Relaxed crystal structures

W2IrB2 (Fddd), relaxed in r2SCAN:
{"group": "Fddd", "origin": 2, "cell": {"a": 5.369, "b": 8.276, "c": 12.113}, "sites": [["Ir", "8a", 0.125, 0.125, 0.125], ["W", "16g", 0.125, 0.125, 0.5157], ["B", "16f", 0.125, 0.388, 0.125]]}
